Relaxed surfaces of ScZr3C4 (Pm-3m)

Miller indices refer to the conventional cell with roughly a = 4.7 Å. A slab's termination, or an adsorbate's site, needn't be the most stable one. Unless it was free, the lattice is the bulk crystal's, which may come from another functional.

A (100) slab (12 C, 3 Sc and 9 Zr atoms), relaxed in r2SCAN with the first 8 atoms held:
24
Lattice="4.699 0 0 0 4.699 0 0 0 26.7474" pbc="T T F"
Sc 0 0 12.199
C 2.349 0 12.199
C 0 2.349 12.199
Zr 2.349 2.349 12.199
C 0 0 14.548
Zr 2.349 0 14.548
Zr 0 2.349 14.548
C 2.349 2.349 14.548
Sc 0 0 7.545
C 2.349 0 7.544
C 0 2.349 7.544
Zr 2.349 2.349 7.536
C 2.349 2.349 9.811
C 0 0 9.864
Zr 2.349 0 9.852
Zr 0 2.349 9.852
Sc 0 0 16.884
C 2.349 0 16.923
C 0 2.349 16.923
Zr 2.349 2.349 16.884
Zr 2.349 0 19.171
Zr 0 2.349 19.171
C 2.349 2.349 19.19
C 0 0 19.298
